Relaxed structures: P42/mnm SnO2(101) on P63/mmc AgCoO2(0001)

1 cell of SnO2(101) on 4 of AgCoO2(0001), with [010] along [1-100]; the film is strained by +4.0% and −0.4% in the plane and −1.3% along its normal. The learned potential PET-MAD placed the film on the substrate, for up to three pairs of terminations. DFT then relaxed up to 6 Å on each side of the interface, with the rest of the substrate held and the rest of the film rigid, and the same atoms of each slab alone.

The interface (16 Ag, 16 Co, 60 O and 14 Sn atoms), relaxed in r2SCAN+rVV10:
106
Lattice="0 4.9414 0 -5.7059 0 0 0 0 56" pbc="T T F"
Ag -4.272 0.669 6.867
Ag -1.419 0.669 6.867
O -2.853 1.622 8.55
O 0 1.622 8.55
O -4.279 4.153 8.592
O -1.426 4.153 8.592
Co -2.854 0.002 9.547
Co -0.002 0.002 9.547
Co -4.281 2.477 9.492
Co -1.428 2.477 9.492
O -4.281 0.843 10.47
O -1.428 0.843 10.47
O -2.854 3.282 10.454
O -0.001 3.282 10.454
Ag -4.279 0.824 12.563
Ag -1.427 0.824 12.563
Ag -2.853 3.294 12.563
Ag 0 3.294 12.563
O -4.279 0.824 14.665
O -1.427 0.824 14.665
O -2.853 3.294 14.665
O 0 3.294 14.665
Co -2.853 0 15.623
Co 0 0 15.623
Co -4.279 2.471 15.623
Co -1.427 2.471 15.623
O -2.853 1.647 16.582
O 0 1.647 16.582
O -4.279 4.118 16.582
O -1.427 4.118 16.582
Ag -2.853 1.647 18.684
Ag 0 1.647 18.684
Ag -4.279 4.118 18.684
Ag -1.427 4.118 18.684
O -2.853 1.647 20.786
O 0 1.647 20.786
O -4.279 4.118 20.786
O -1.427 4.118 20.786
Co -2.853 0 21.745
Co 0 0 21.745
Co -4.279 2.471 21.745
Co -1.427 2.471 21.745
O -4.279 0.824 22.703
O -1.427 0.824 22.703
O -2.853 3.294 22.703
O 0 3.294 22.703
Ag -4.279 0.824 24.805
Ag -1.427 0.824 24.805
Ag -2.853 3.294 24.805
Ag 0 3.294 24.805
O -4.277 0.816 26.902
O -1.42 0.822 26.908
O -5.701 3.292 26.906
O -2.845 3.287 26.904
Co -4.275 2.473 27.851
Co -1.423 2.481 27.869
Co -5.699 4.926 27.875
Co -2.853 4.925 27.86
O -5.696 1.642 28.812
O -2.832 1.641 28.807
O -4.286 4.107 28.799
O -1.425 4.117 28.805
Ag -2.05 0.797 30.614
Ag -4.931 2.472 30.633
O -3.705 3.807 31.844
O -0.85 4.386 31.839
Sn -2.074 2.916 32.65
Sn -4.927 0.331 32.656
O -3.199 1.302 33.39
O -0.345 1.945 33.392
O -1.905 3.786 34.497
O -4.759 4.402 34.5
Sn -3.07 0.391 35.264
Sn -0.218 2.854 35.264
O -1.38 1.314 36.031
O -4.233 1.93 36.031
O -0.071 3.79 37.09
O -2.928 4.396 37.089
Sn -1.256 0.388 37.874
Sn -4.11 2.86 37.873
O -5.288 1.321 38.658
O -2.441 1.929 38.655
O -3.993 3.79 39.712
O -1.144 4.396 39.71
Sn -5.178 0.388 40.495
Sn -2.326 2.86 40.494
O -3.504 1.321 41.279
O -0.657 1.929 41.276
O -2.209 3.79 42.333
O -5.066 4.396 42.331
Sn -3.394 0.388 43.117
Sn -0.542 2.86 43.115
O -1.72 1.321 43.9
O -4.579 1.929 43.898
O -0.415 3.796 44.951
O -3.269 4.395 44.951
Sn -1.592 0.355 45.738
Sn -4.446 2.892 45.738
O -5.618 1.331 46.426
O -2.763 1.919 46.423
O -4.263 3.795 47.635
O -1.411 4.396 47.637
Sn -5.403 0.574 48.295
Sn -2.549 2.671 48.293
O -3.782 1.308 49.136
O -0.928 1.938 49.136

The strained slab of P42/mnm SnO2(101) alone (28 O and 14 Sn atoms), relaxed in r2SCAN+rVV10:
42
Lattice="0 4.9414 0 -5.7059 0 0 0 0 30.72" pbc="T T F"
O -3.699 3.763 6.726
O -0.846 4.39 6.726
Sn -4.932 0.183 7.564
Sn -2.079 3.029 7.564
O -3.227 1.306 8.222
O -0.374 1.907 8.222
O -1.877 3.785 9.428
O -4.731 4.368 9.428
Sn -3.048 0.404 10.121
Sn -0.194 2.808 10.121
O -1.369 1.308 10.903
O -4.222 1.903 10.903
O -0.059 3.774 11.956
O -2.916 4.379 11.954
Sn -1.244 0.372 12.739
Sn -4.098 2.844 12.738
O -5.276 1.304 13.523
O -2.429 1.913 13.52
O -3.981 3.774 14.577
O -1.132 4.379 14.575
Sn -5.166 0.372 15.361
Sn -2.314 2.844 15.36
O -3.492 1.304 16.145
O -0.645 1.913 16.142
O -2.197 3.774 17.198
O -5.054 4.379 17.197
Sn -3.382 0.372 17.982
Sn -0.53 2.844 17.981
O -1.709 1.304 18.766
O -4.567 1.913 18.763
O -0.403 3.78 19.816
O -3.257 4.379 19.816
Sn -1.58 0.339 20.603
Sn -4.434 2.876 20.603
O -5.606 1.315 21.292
O -2.751 1.902 21.288
O -4.25 3.778 22.5
O -1.399 4.38 22.502
Sn -5.391 0.557 23.16
Sn -2.537 2.655 23.159
O -3.77 1.292 24.002
O -0.916 1.922 24.002
